Relaxed surfaces of Co3Ta4Au2 (I4/mmm)

Miller indices refer to the conventional cell with roughly a = 3.0 Å, c = 30.7 Å. A slab's termination, or an adsorbate's site, needn't be the most stable one. Unless it was free, the lattice is the bulk crystal's, which may come from another functional.

A (001) slab (2 Au, 3 Co and 4 Ta atoms, net moment 5.7 μB), relaxed in r2SCAN:
9
Lattice="3.016 0 0 0 3.016 0 0 0 28.1878" pbc="T T F"
Au 0 0 7.494
Ta 1.508 1.508 9.371
Co 0 0 11.002
Ta 1.508 1.508 12.531
Co 0 0 14.094
Ta 1.508 1.508 15.657
Co 0 0 17.186
Ta 1.508 1.508 18.817
Au 0 0 20.694
